Relaxed structures from a DFT study of interstitial As in B4C (Cm)

They can include metastable forms and reference structures, such as a clean host or a free molecule. Learned potentials proposed many of the starting structures, and made any amorphous part.

A periodic cell (AsB96C24, charge -3), relaxed in r2SCAN with forces of up to 0.22 eV/Å left:
121
Lattice="-4.8622 0 8.8409 -8.7521 -5.594 -0.0004 8.7521 -5.594 0.0004" pbc="T T T"
B 0.934 -7.031 0.445
B 0.871 -9.757 0.515
B -3.478 -6.958 0.515
B 5.258 -4.257 0.523
B -3.497 -4.22 0.519
B 0.88 -4.155 0.501
B 0.878 -1.41 0.511
B 5.265 -6.955 0.552
B -1.987 -9.306 1.346
B -1.969 -7.516 1.332
B -0.521 -6.554 1.331
B -6.358 -6.473 1.331
B 2.435 -6.489 1.279
B -6.374 -4.683 1.337
B 2.407 -4.686 1.295
B -1.984 -1.896 1.346
B -0.567 -10.276 1.433
B -4.931 -7.471 1.407
B 3.825 -7.487 1.409
B -0.554 -4.71 1.415
B -4.952 -3.693 1.41
B -1.992 -3.697 1.358
B 3.82 -3.685 1.408
B -0.566 -0.899 1.433
B 1.068 -7.09 2.152
B 0.994 -4.159 2.221
B 0.941 -9.753 2.282
B -7.779 -6.998 2.255
B -3.416 -6.964 2.253
B 5.309 -6.971 2.275
B -3.449 -4.208 2.253
B 5.315 -4.208 2.265
B 0.093 -5.778 2.747
B 1.864 -5.607 2.717
B -2.535 -8.401 2.792
B -6.897 -5.578 2.787
B -2.569 -2.767 2.782
B -4.343 -8.368 2.878
B -8.714 -5.584 2.895
B -4.369 -2.799 2.891
C -3.364 -5.586 2.999
C 1.034 -8.391 3.064
C 5.434 -5.587 3.1
C 1.075 -2.759 3.052
B 4.096 -5.59 3.582
B -0.275 -7.962 3.699
B -0.255 -2.997 3.653
B -4.539 -5.543 3.816
C -1.658 -8.461 4.105
C -5.975 -5.566 4.108
C 2.753 -5.582 4.078
C -1.688 -2.703 4.08
C -0.421 -6.501 4.15
B -2.447 -11.175 4.428
B -6.798 -8.362 4.4
C -5.067 -8.365 4.377
B 1.908 -8.383 4.397
C -9.448 -5.583 4.391
C -5.107 -2.784 4.396
B -2.746 -5.51 4.46
As -0.27 -4.685 4.633
B -1.767 -7.027 4.848
B -1.57 -9.764 4.924
B -5.94 -6.926 4.946
B 2.851 -4.199 4.948
B -1.571 -1.393 4.924
B 2.803 -6.957 4.951
B -5.987 -4.214 4.956
B -2 -4.011 4.996
B -4.382 -9.266 5.749
B -4.419 -7.484 5.751
B -8.807 -6.488 5.764
B -3.063 -6.481 5.836
B 0.064 -6.518 5.787
B -8.812 -4.69 5.754
B -4.513 -3.658 5.803
B -4.444 -1.874 5.776
B -2.986 -10.269 5.851
B -7.359 -7.465 5.863
B 1.4 -7.51 5.915
B -3.212 -4.68 5.886
B -7.403 -3.689 5.858
B -3.005 -0.891 5.863
B 1.509 -3.635 5.99
B 0.397 -4.836 6.401
B -1.479 -6.985 6.641
B -5.733 -9.789 6.702
B -1.48 -9.757 6.683
B -5.837 -6.944 6.693
B 2.893 -6.927 6.71
B -5.905 -4.185 6.706
B -1.44 -4.147 6.692
B -1.49 -1.404 6.688
B -4.917 -8.362 7.194
B -9.368 -5.583 7.207
B -5.004 -2.761 7.226
B -11.165 -5.58 7.324
B -2.476 -5.556 7.303
B -6.684 -8.344 7.359
B -0.76 -5.589 7.39
B -6.775 -2.777 7.351
C -1.313 -8.377 7.493
C -5.727 -5.57 7.504
C 2.939 -5.546 7.512
C -1.346 -2.766 7.519
B 1.41 -5.463 7.594
B -2.65 -8.373 7.944
B -7.069 -5.576 7.981
B -2.69 -2.827 7.977
C -3.979 -8.401 8.47
C -8.403 -5.587 8.492
C -4.029 -2.786 8.493
C 0.286 -5.643 8.597
B -9.216 -8.386 8.829
C -7.471 -8.403 8.814
C -11.9 -5.582 8.801
B -4.852 -5.593 8.811
C -3.131 -5.588 8.77
B 3.809 -5.587 8.83
B -9.219 -2.789 8.828
C -7.491 -2.779 8.83

A periodic cell (AsB96C24, charge -1, net moment 2 μB), relaxed in r2SCAN with forces of up to 0.28 eV/Å left:
121
Lattice="-4.8622 0 8.8409 -8.7521 -5.594 -0.0004 8.7521 -5.594 0.0004" pbc="T T T"
B -4.303 -8.379 0.017
B 0.935 -1.462 0.409
B 0.901 -9.728 0.451
B 0.859 -6.998 0.507
B -3.483 -6.909 0.545
B 5.25 -6.941 0.514
B 5.284 -4.219 0.514
B 0.874 -4.13 0.483
B -3.519 -4.21 0.557
B -0.539 -10.254 1.306
B -1.966 -9.273 1.338
B -1.975 -7.466 1.345
B -6.331 -6.487 1.265
B 2.367 -6.469 1.339
B -6.341 -4.672 1.28
B 2.373 -4.669 1.33
B -2.008 -3.684 1.347
B -1.994 -1.889 1.325
B -0.533 -0.931 1.294
B -4.926 -7.476 1.398
B 3.792 -7.457 1.41
B -0.577 -6.473 1.423
B -0.582 -4.656 1.411
B -4.951 -3.664 1.418
B 3.815 -3.688 1.408
B 0.985 -9.739 2.172
B 5.328 -4.198 2.248
B 0.995 -1.433 2.153
B -3.427 -6.951 2.271
B 0.926 -7 2.259
B 5.306 -6.949 2.256
B -3.456 -4.186 2.282
B 0.924 -4.138 2.254
B -8.629 -5.589 2.581
B -6.887 -5.588 2.687
B -2.55 -8.365 2.774
B 1.8 -5.567 2.776
B -2.582 -2.779 2.787
B -4.35 -8.381 2.872
B 0.011 -5.569 2.884
B -4.382 -2.765 2.889
C 5.364 -5.567 3.046
C 1.021 -8.405 3.067
C -3.315 -5.574 3.103
C 1.024 -2.745 3.09
B -0.315 -8.404 3.586
B -4.661 -5.564 3.567
B 4.041 -5.587 3.565
B -0.32 -2.737 3.623
C -6.01 -5.576 4.045
C -1.653 -8.321 4.097
C 2.715 -5.577 4.09
C -1.678 -2.829 4.093
As -9.37 -5.594 4.288
B -6.815 -8.351 4.402
C -5.072 -8.373 4.356
B 1.889 -8.393 4.407
B -2.444 -5.572 4.421
C -0.704 -5.577 4.384
B 6.113 -5.535 4.424
C -5.126 -2.775 4.368
B -1.789 -9.64 4.947
B -1.566 -6.981 4.943
B -5.89 -6.941 4.921
B 2.738 -6.949 4.928
B -5.959 -4.216 4.928
B -1.566 -4.172 4.935
B 2.805 -4.207 4.928
B -1.662 -1.544 5.059
B -4.435 -9.26 5.736
B -4.378 -7.486 5.735
B -4.458 -3.683 5.742
B -4.529 -1.883 5.717
B -3.092 -10.251 5.836
B 1.337 -7.482 5.849
B -0.06 -6.479 5.763
B -0.047 -4.686 5.751
B -3.201 -0.853 5.773
B -7.248 -7.479 5.911
B -2.988 -6.481 5.86
B -8.596 -4.806 5.899
B -3.013 -4.651 5.863
B -7.37 -3.664 5.885
B 1.387 -3.681 5.857
B -9.206 -7.383 6.395
C -8.1 -6.268 6.474
B -5.718 -6.953 6.686
B -1.48 -7.008 6.69
B 2.849 -6.973 6.677
B -10.207 -4.197 6.652
B -5.861 -4.233 6.695
B -1.487 -4.179 6.697
B 2.911 -4.206 6.668
B -1.995 -1.455 6.795
B -4.927 -8.381 7.184
B -0.607 -5.583 7.215
B -4.987 -2.798 7.195
B -6.685 -8.401 7.337
B -9.441 -5.673 7.34
B -2.414 -5.584 7.342
B -11.245 -5.531 7.298
B -6.777 -2.795 7.335
C -1.325 -8.399 7.49
C -5.806 -5.612 7.52
C 3.026 -5.585 7.458
C -1.101 -2.797 7.474
B -2.619 -2.745 7.647
B -7.323 -5.766 7.694
B -2.659 -8.378 7.97
B 1.694 -5.588 7.962
C -3.924 -2.825 8.402
C -3.994 -8.354 8.473
C 0.361 -5.578 8.49
C -8.493 -5.533 8.625
C -7.44 -8.355 8.828
B -0.481 -8.376 8.829
C -11.884 -5.554 8.761
B -4.929 -5.568 8.82
C -3.158 -5.572 8.812
B 3.915 -5.59 8.751
C -7.509 -2.793 8.819

A periodic cell (AsB96C24, charge +3), relaxed in r2SCAN with forces of up to 0.29 eV/Å left:
121
Lattice="-4.8622 0 8.8409 -8.7521 -5.594 -0.0004 8.7521 -5.594 0.0004" pbc="T T T"
B -4.345 -8.376 0.017
B 0.95 -1.458 0.409
B 0.895 -9.726 0.465
B -3.472 -6.952 0.537
B 0.869 -7.011 0.524
B 5.252 -6.939 0.515
B -3.506 -4.223 0.519
B 5.262 -4.232 0.515
B 0.886 -4.136 0.501
B -0.546 -10.264 1.328
B -1.977 -9.287 1.332
B -6.317 -6.487 1.27
B -6.335 -4.673 1.282
B 2.38 -4.676 1.343
B -1.997 -3.698 1.331
B -1.981 -1.898 1.314
B -0.523 -0.947 1.297
B -4.925 -7.471 1.4
B -1.974 -7.479 1.352
B 3.804 -7.468 1.417
B -0.569 -6.479 1.428
B 2.38 -6.48 1.351
B -0.569 -4.661 1.416
B -4.939 -3.687 1.409
B 3.805 -3.693 1.417
B 1.018 -1.448 2.147
B 0.994 -9.736 2.188
B -3.423 -6.96 2.271
B 0.937 -7.003 2.267
B 5.322 -6.964 2.257
B -3.438 -4.216 2.263
B 5.326 -4.208 2.263
B 0.933 -4.146 2.266
B -8.584 -5.616 2.583
B -6.861 -5.588 2.695
B -2.551 -8.382 2.788
B 1.805 -5.569 2.787
B -2.572 -2.798 2.767
B -4.351 -8.376 2.884
B 0.017 -5.577 2.897
B -4.372 -2.784 2.886
C 1.045 -8.405 3.069
C -3.302 -5.588 3.089
C 5.405 -5.594 3.081
C 1.043 -2.741 3.086
B 4.043 -5.586 3.528
B -0.318 -2.83 3.531
B -0.293 -8.356 3.554
B -4.647 -5.557 3.551
C -5.992 -5.563 4.047
C -1.623 -8.36 4.107
C 2.73 -5.556 4.089
C -1.659 -2.844 4.097
As -9.356 -5.672 4.287
C -5.071 -8.356 4.37
B 1.904 -8.377 4.401
B -6.814 -8.335 4.401
B -2.448 -5.594 4.409
C -0.708 -5.586 4.389
C -5.119 -2.771 4.367
B 6.136 -5.605 4.461
B -1.57 -7 4.95
B -5.861 -6.919 4.91
B 2.737 -6.926 4.925
B -5.956 -4.211 4.924
B -1.57 -4.203 4.926
B 2.804 -4.189 4.926
B -1.663 -9.658 5
B -1.885 -1.603 5.048
B -4.446 -9.241 5.749
B -4.459 -3.665 5.737
B -4.571 -1.871 5.734
B -4.39 -7.468 5.755
B 1.338 -7.463 5.847
B -0.059 -6.478 5.766
B -0.045 -4.687 5.752
B 1.368 -3.65 5.845
B -3.068 -10.237 5.867
B -7.222 -7.396 5.886
B -2.999 -6.48 5.866
B -3.026 -4.656 5.854
B -8.687 -4.632 5.91
B -7.353 -3.639 5.88
B -3.269 -0.849 5.862
C -8.376 -6.281 5.96
B -9.336 -7.379 6.323
B -5.867 -9.774 6.674
B -1.493 -9.767 6.712
B -1.479 -7.012 6.692
B -5.772 -6.926 6.702
B 2.83 -6.944 6.683
B -5.858 -4.196 6.688
B -1.504 -4.205 6.684
B -2.037 -1.481 6.795
B -4.956 -8.36 7.202
B -0.606 -5.593 7.223
B -4.995 -2.778 7.196
B -6.733 -8.362 7.343
B -9.371 -5.652 7.255
B -11.243 -5.521 7.327
B -6.78 -2.77 7.339
B -2.411 -5.601 7.356
C -1.155 -2.771 7.421
C -1.344 -8.392 7.513
C -5.724 -5.563 7.519
C 3.015 -5.559 7.467
B -2.647 -2.922 7.671
B -2.677 -8.339 8.018
B -7.057 -5.571 8.035
B 1.685 -5.581 7.98
C -3.923 -2.825 8.407
C -4.022 -8.355 8.484
C -8.42 -5.602 8.515
C 0.348 -5.582 8.496
C -7.471 -8.372 8.819
B -0.474 -8.379 8.83
C -11.869 -5.561 8.782
B -4.855 -5.57 8.839
C -3.13 -5.58 8.83
B 3.91 -5.59 8.757
C -7.508 -2.787 8.808

A periodic cell (AsB96C24, charge -2, net moment 1 μB), relaxed in r2SCAN with forces of up to 0.17 eV/Å left:
121
Lattice="-4.8622 0 8.8409 -8.7521 -5.594 -0.0004 8.7521 -5.594 0.0004" pbc="T T T"
B 0.934 -7.03 0.447
B 0.859 -9.755 0.515
B -3.481 -6.952 0.522
B 5.254 -4.251 0.532
B -3.498 -4.224 0.521
B 0.882 -4.151 0.495
B 0.868 -1.41 0.508
B 5.265 -6.958 0.555
B -1.969 -7.51 1.339
B -6.37 -6.471 1.326
B -0.521 -6.55 1.329
B 2.434 -6.49 1.284
B -6.386 -4.681 1.334
B 2.406 -4.683 1.3
B -1.987 -1.898 1.345
B -0.577 -10.275 1.432
B -1.99 -9.302 1.352
B -4.936 -7.465 1.413
B 3.824 -7.488 1.414
B -0.553 -4.703 1.407
B -4.955 -3.697 1.416
B -1.991 -3.697 1.356
B 3.817 -3.681 1.417
B -0.575 -0.899 1.43
B 1.065 -7.085 2.155
B -7.79 -6.998 2.249
B 0.993 -4.152 2.216
B 0.927 -9.748 2.28
B -3.415 -6.963 2.268
B 5.309 -6.968 2.275
B -3.442 -4.204 2.259
B 5.316 -4.208 2.273
B 0.091 -5.76 2.732
B 1.863 -5.604 2.72
B -2.535 -8.4 2.802
B -6.932 -5.576 2.775
B -2.571 -2.763 2.781
B -4.343 -8.37 2.886
B -8.73 -5.584 2.893
B -4.367 -2.795 2.894
C 1.076 -2.756 3.049
C 1.031 -8.386 3.066
C -3.336 -5.577 3.055
C 5.433 -5.587 3.103
B -4.646 -5.579 3.608
B 4.095 -5.591 3.584
B -0.259 -2.971 3.642
B -0.282 -7.962 3.691
C -1.654 -8.472 4.116
C -0.472 -6.485 4.122
C -5.996 -5.574 4.087
C 2.751 -5.582 4.079
C -1.686 -2.697 4.076
B -2.451 -11.178 4.431
B -6.794 -8.363 4.395
C -5.063 -8.362 4.379
B 1.913 -8.385 4.392
C -9.451 -5.587 4.391
C -5.097 -2.786 4.393
B -2.621 -5.512 4.458
As -0.228 -4.671 4.63
B -1.565 -9.777 4.928
B -1.747 -7.073 4.887
B 2.799 -6.957 4.948
B -5.934 -6.934 4.938
B -5.959 -4.214 4.944
B 2.859 -4.199 4.947
B -1.573 -1.391 4.928
B -1.976 -3.993 4.986
B -4.375 -9.258 5.75
B -4.415 -7.467 5.751
B -8.808 -6.493 5.766
B -3.051 -6.465 5.848
B 0.027 -6.547 5.78
B -8.807 -4.699 5.755
B -7.392 -3.705 5.85
B -4.49 -3.668 5.804
B -4.445 -1.877 5.771
B -2.984 -10.27 5.853
B -7.36 -7.465 5.859
B 1.389 -7.524 5.899
B -3.139 -4.657 5.932
B -3.009 -0.892 5.864
B 1.522 -3.635 5.986
B 0.403 -4.84 6.399
B -5.726 -9.786 6.701
B -1.477 -9.762 6.684
B -1.496 -6.997 6.673
B -5.838 -6.94 6.69
B 2.884 -6.929 6.704
B -5.895 -4.191 6.699
B -1.468 -4.145 6.705
B -1.492 -1.407 6.691
B -4.916 -8.355 7.192
B -9.367 -5.588 7.21
B -5.008 -2.764 7.222
B -11.167 -5.581 7.326
B -2.457 -5.574 7.322
B -6.781 -2.783 7.342
B -6.684 -8.339 7.36
B -0.734 -5.598 7.393
C -1.323 -8.386 7.503
C -5.726 -5.569 7.501
C 2.937 -5.546 7.509
C -1.347 -2.769 7.527
B 1.416 -5.443 7.624
B -2.659 -8.392 7.962
B -7.068 -5.576 7.98
B -2.695 -2.809 7.982
C -3.99 -8.399 8.474
C -8.402 -5.588 8.496
C -4.035 -2.782 8.489
C 0.288 -5.641 8.609
B -9.217 -8.383 8.835
C -7.473 -8.396 8.82
C -11.907 -5.581 8.8
B -4.851 -5.592 8.807
C -3.126 -5.59 8.778
B 3.805 -5.586 8.828
B -9.221 -2.792 8.833
C -7.496 -2.785 8.827

A periodic cell (AsB96C24, charge -3), relaxed in r2SCAN with forces of up to 0.29 eV/Å left:
121
Lattice="-4.8622 0 8.8409 -8.7521 -5.594 -0.0004 8.7521 -5.594 0.0004" pbc="T T T"
B -8.673 -5.643 0.022
B -4.326 -2.808 0.011
B -3.418 -6.983 0.437
B 0.927 -9.764 0.499
B 0.928 -7.034 0.5
B 5.31 -6.955 0.519
B 5.293 -4.306 0.467
B -3.454 -4.244 0.533
B 0.906 -4.169 0.513
B 0.96 -1.45 0.533
B -1.947 -9.339 1.286
B -4.859 -7.482 1.314
B -1.921 -7.528 1.259
B -6.294 -6.489 1.339
B 2.431 -6.512 1.339
B -6.31 -4.685 1.33
B 2.413 -4.713 1.323
B -1.94 -1.914 1.349
B -0.515 -10.306 1.405
B 3.867 -7.493 1.433
B -0.522 -6.518 1.39
B -0.538 -4.695 1.413
B -4.891 -3.71 1.438
B -1.961 -3.72 1.357
B 3.852 -3.726 1.374
B -0.504 -0.93 1.433
B -3.303 -6.959 2.147
B 0.988 -9.765 2.249
B 0.977 -7.022 2.249
B 5.368 -4.255 2.239
B -3.413 -4.263 2.299
B 0.979 -4.159 2.256
B -3.385 -1.382 2.289
B 1.003 -1.434 2.257
B -2.503 -8.409 2.705
B -4.285 -8.324 2.749
B -6.873 -5.564 2.784
B 1.856 -5.611 2.769
B -2.466 -2.819 2.798
B -8.66 -5.614 2.873
B 0.045 -5.602 2.877
B -4.291 -2.805 2.904
C 1.138 -2.776 3.029
C 1.097 -8.388 3.094
C -3.367 -5.666 3.061
C 5.471 -5.62 3.113
B -0.25 -8.403 3.559
B -4.727 -6.093 3.643
B 4.2 -5.163 3.749
C -1.598 -8.43 4.049
C -4.994 -7.64 4.009
B -0.002 -2.964 4.032
C 2.761 -5.573 4.056
C -6 -5.427 4.093
C -1.521 -2.857 4.084
B -6.541 -8.335 4.194
B 1.973 -8.341 4.426
C -9.369 -5.612 4.368
B -2.479 -5.639 4.375
C -0.721 -5.642 4.376
C -5.032 -2.765 4.386
B -2.323 -0.064 4.379
B -1.472 -9.8 4.92
B -1.567 -7.065 4.923
B 2.875 -6.922 4.913
B -6.061 -6.758 4.897
B -5.9 -4.151 4.914
B -1.65 -4.193 4.924
B -1.481 -1.503 4.923
B 2.421 -4.351 5.028
As -4.308 -9.45 5.394
B 0.949 -3.347 5.372
B -4.395 -7.426 5.606
B -8.734 -6.448 5.728
B -8.728 -4.673 5.749
B -4.409 -3.695 5.747
B -4.376 -1.899 5.745
B -7.336 -7.355 5.778
B -0.09 -6.569 5.776
B -3.015 -6.516 5.842
B -0.148 -4.79 5.762
B -3.035 -4.729 5.827
B -2.901 -0.973 5.847
B -2.77 -10.441 5.926
B 1.407 -7.46 5.868
B -7.322 -3.67 5.852
B 1.438 -4.463 6.366
B -5.814 -6.992 6.646
B -1.522 -7.071 6.68
B -10.135 -4.203 6.701
B -5.824 -4.206 6.673
B -1.522 -4.232 6.669
B -1.392 -1.463 6.672
B -5.795 -1.354 6.698
B -5.708 -9.91 6.801
B -6.88 -8.475 7.202
B -5.048 -8.385 7.229
B -9.264 -5.615 7.195
B -4.944 -2.793 7.199
B -0.673 -5.677 7.257
B -2.418 -5.633 7.318
B -6.737 -2.791 7.331
B -11.033 -5.661 7.357
C -1.329 -8.436 7.531
C -5.664 -5.607 7.483
C -1.305 -2.845 7.469
C 3.169 -5.656 7.587
B 1.666 -5.472 7.599
B -7.001 -5.599 7.949
B -2.691 -8.398 7.954
B -2.643 -2.825 7.963
C 0.391 -5.663 8.45
C -4.03 -8.391 8.46
C -8.325 -5.592 8.474
C -3.975 -2.805 8.486
C -7.478 -8.425 8.736
C -11.798 -5.601 8.821
B -4.823 -5.6 8.821
C -3.104 -5.613 8.804
C -7.458 -2.802 8.821
B -0.431 -2.843 8.782

A periodic cell (AsB96C24, charge -1), relaxed in r2SCAN with forces of up to 0.20 eV/Å left:
121
Lattice="-4.8622 0 8.8409 -8.7521 -5.594 -0.0004 8.7521 -5.594 0.0004" pbc="T T T"
B -4.331 -8.384 0.018
B -8.737 -5.589 0.037
C -7.009 -5.594 0.01
B -4.353 -2.813 0.018
B 0.926 -7.018 0.499
B 5.267 -6.969 0.546
B -3.464 -6.948 0.55
B -3.474 -4.237 0.546
B 5.289 -4.229 0.533
B 0.952 -4.141 0.452
B 0.878 -9.744 0.564
B 0.879 -1.434 0.564
B 2.429 -6.493 1.311
B 2.451 -4.677 1.285
B -0.491 -4.639 1.329
B -1.961 -9.296 1.364
B -4.921 -7.48 1.446
B -1.946 -7.487 1.373
B 3.827 -7.49 1.43
B -6.373 -6.505 1.387
B -0.505 -6.483 1.383
B -6.374 -4.695 1.378
B -4.931 -3.713 1.449
B -1.955 -3.679 1.353
B 3.854 -3.7 1.424
B -1.98 -1.886 1.365
B -0.553 -10.278 1.463
B -0.561 -0.902 1.463
B 1.037 -7.024 2.212
B 1.075 -4.119 2.164
B 0.93 -9.735 2.324
B -3.397 -6.977 2.292
B 5.321 -6.969 2.288
B -3.405 -4.215 2.285
B 5.343 -4.224 2.281
B 0.918 -1.45 2.335
B 1.872 -5.571 2.735
B 0.133 -5.511 2.702
B -2.521 -8.42 2.824
B -6.943 -5.591 2.816
B -2.543 -2.775 2.813
B -4.321 -8.388 2.9
B -8.731 -5.593 2.936
B -4.348 -2.796 2.912
C 1.007 -8.355 3.095
C -3.312 -5.597 3.099
C 5.444 -5.597 3.119
C 1.011 -2.844 3.115
B -4.65 -5.566 3.572
B 4.102 -5.596 3.6
B -0.357 -3.345 3.621
B -0.334 -7.925 3.69
C -1.668 -8.529 4.142
C -5.975 -5.569 4.099
C 2.757 -5.572 4.1
B -0.749 -4.973 4.063
C -1.659 -2.723 4.123
C -0.508 -6.531 4.284
B -6.79 -8.363 4.392
C -5.045 -8.376 4.39
B 1.905 -8.378 4.408
C -9.449 -5.605 4.424
B -2.467 -5.559 4.441
C -5.089 -2.783 4.407
B -2.445 -0.021 4.459
B -5.9 -6.931 4.941
B -1.545 -1.418 4.948
B -1.564 -9.815 4.955
B -1.781 -7.187 4.965
B 2.796 -6.955 4.962
B -5.944 -4.209 4.952
B 2.882 -4.196 4.95
B -1.911 -4.018 4.957
B -4.375 -9.283 5.785
B -4.406 -7.484 5.772
B -0.037 -6.714 5.785
B -8.793 -6.494 5.783
B -8.802 -4.707 5.785
As 0.067 -4.598 5.777
B -4.469 -3.68 5.811
B -4.435 -1.891 5.783
B -2.982 -10.301 5.889
B 1.396 -7.543 5.936
B -7.327 -7.413 5.862
B -3.021 -6.512 5.876
B -3.098 -4.664 5.925
B -7.381 -3.719 5.869
B 1.592 -3.526 5.939
B -2.996 -0.919 5.887
B -5.778 -9.788 6.73
B -1.534 -7.057 6.747
B 2.89 -6.963 6.72
B -5.816 -6.937 6.698
B -10.228 -4.196 6.715
B -5.873 -4.207 6.708
B -1.474 -1.426 6.711
B -1.623 -4.146 6.795
B -4.928 -8.364 7.229
B -9.351 -5.604 7.237
B -4.995 -2.781 7.231
B -0.701 -5.67 7.31
B -2.446 -5.61 7.339
B -6.693 -8.328 7.382
B -11.151 -5.605 7.36
B -6.764 -2.811 7.36
C -5.701 -5.579 7.507
C 3.024 -5.574 7.549
C -1.346 -8.436 7.563
C -1.341 -2.777 7.576
B -2.677 -8.406 8.031
B -7.041 -5.579 7.998
B 1.687 -5.628 8.044
B -2.688 -2.739 8.014
C -4.014 -8.391 8.519
C -8.377 -5.594 8.517
C 0.332 -5.607 8.514
C -4.028 -2.757 8.487
C -7.458 -8.376 8.838
B -4.818 -5.576 8.803
C -3.095 -5.59 8.787
C -7.491 -2.795 8.838

A periodic cell (AsB96C24, charge -2, net moment 1 μB), relaxed in r2SCAN with forces of up to 0.22 eV/Å left:
121
Lattice="-4.8622 0 8.8409 -8.7521 -5.594 -0.0004 8.7521 -5.594 0.0004" pbc="T T T"
B -8.68 -5.643 0.025
B -4.321 -2.806 0.01
B -3.414 -6.977 0.44
B 0.922 -9.765 0.5
B 0.923 -7.034 0.5
B 5.311 -6.952 0.52
B 5.29 -4.297 0.478
B -3.458 -4.243 0.537
B 0.905 -4.17 0.506
B 0.958 -1.448 0.525
B -1.948 -9.337 1.3
B -4.857 -7.474 1.313
B -1.919 -7.525 1.269
B -6.293 -6.481 1.329
B 2.429 -6.513 1.335
B -6.313 -4.68 1.327
B 2.414 -4.713 1.319
B -0.518 -10.306 1.409
B 3.865 -7.491 1.43
B -0.524 -6.517 1.392
B -0.541 -4.695 1.409
B -4.894 -3.706 1.438
B -1.964 -3.717 1.359
B 3.85 -3.717 1.377
B -1.94 -1.911 1.351
B -0.506 -0.93 1.433
B 0.986 -9.763 2.249
B -7.745 -7.019 2.242
B -3.302 -6.953 2.15
B 0.974 -7.024 2.248
B 0.98 -4.159 2.246
B 5.358 -4.242 2.248
B -3.416 -4.258 2.303
B -3.389 -1.382 2.287
B -2.504 -8.404 2.716
B -4.28 -8.311 2.745
B -6.874 -5.563 2.778
B 1.845 -5.613 2.762
B -2.471 -2.816 2.8
B -8.66 -5.615 2.872
B 0.042 -5.6 2.873
B -4.296 -2.804 2.905
C 1.152 -2.767 2.999
C 1.097 -8.388 3.093
C -3.367 -5.66 3.066
C 5.459 -5.612 3.122
B -0.25 -8.404 3.556
B -4.729 -6.088 3.636
B 4.154 -5.281 3.727
C -4.993 -7.64 4.007
B 0.002 -2.97 3.986
C -1.597 -8.428 4.055
C 2.737 -5.599 4.062
C -6.006 -5.43 4.094
C -1.513 -2.856 4.073
B -6.527 -8.324 4.155
B 1.968 -8.35 4.425
C -9.371 -5.617 4.365
B -2.476 -5.639 4.376
C -0.723 -5.644 4.371
C -5.035 -2.772 4.388
B -2.325 -0.065 4.382
B -1.468 -9.799 4.919
B -1.561 -7.063 4.924
B 2.863 -6.942 4.925
B -6.052 -6.759 4.89
B -5.9 -4.155 4.915
B -1.633 -4.191 4.917
B -1.482 -1.507 4.919
B 2.47 -4.337 5.003
B 0.967 -3.367 5.283
As -4.303 -9.42 5.456
B -4.4 -7.407 5.627
B -8.741 -6.458 5.729
B -8.728 -4.681 5.749
B -4.405 -3.696 5.749
B -4.38 -1.902 5.748
B -7.346 -7.383 5.776
B -0.081 -6.568 5.781
B -3.006 -6.51 5.846
B -0.145 -4.802 5.763
B -3.021 -4.718 5.827
B -2.906 -0.977 5.843
B -2.766 -10.445 5.913
B 1.406 -7.47 5.872
B -7.324 -3.678 5.854
B 1.435 -4.42 6.359
B -5.843 -6.993 6.647
B -1.517 -7.068 6.686
B -10.135 -4.202 6.7
B -5.824 -4.211 6.673
B -1.508 -4.228 6.673
B -1.396 -1.465 6.671
B -5.802 -1.368 6.703
B 3.009 -4.343 6.809
B -5.01 -8.382 7.219
B -9.269 -5.617 7.196
B -4.944 -2.799 7.202
B -6.814 -8.458 7.254
B -0.672 -5.672 7.261
B -2.418 -5.63 7.317
B -6.739 -2.797 7.335
B -11.04 -5.659 7.354
C -1.324 -8.435 7.53
C -5.676 -5.613 7.482
C -1.299 -2.844 7.473
C 3.148 -5.668 7.595
B 1.654 -5.447 7.631
B -2.672 -8.402 7.984
B -7.007 -5.579 7.965
B -2.638 -2.822 7.97
C -4.021 -8.392 8.461
C 0.384 -5.653 8.459
C -8.334 -5.588 8.476
C -3.974 -2.805 8.484
C -7.46 -8.423 8.757
C -11.804 -5.598 8.815
B -4.825 -5.604 8.817
C -3.106 -5.614 8.8
C -7.457 -2.801 8.823
B -0.424 -2.836 8.784
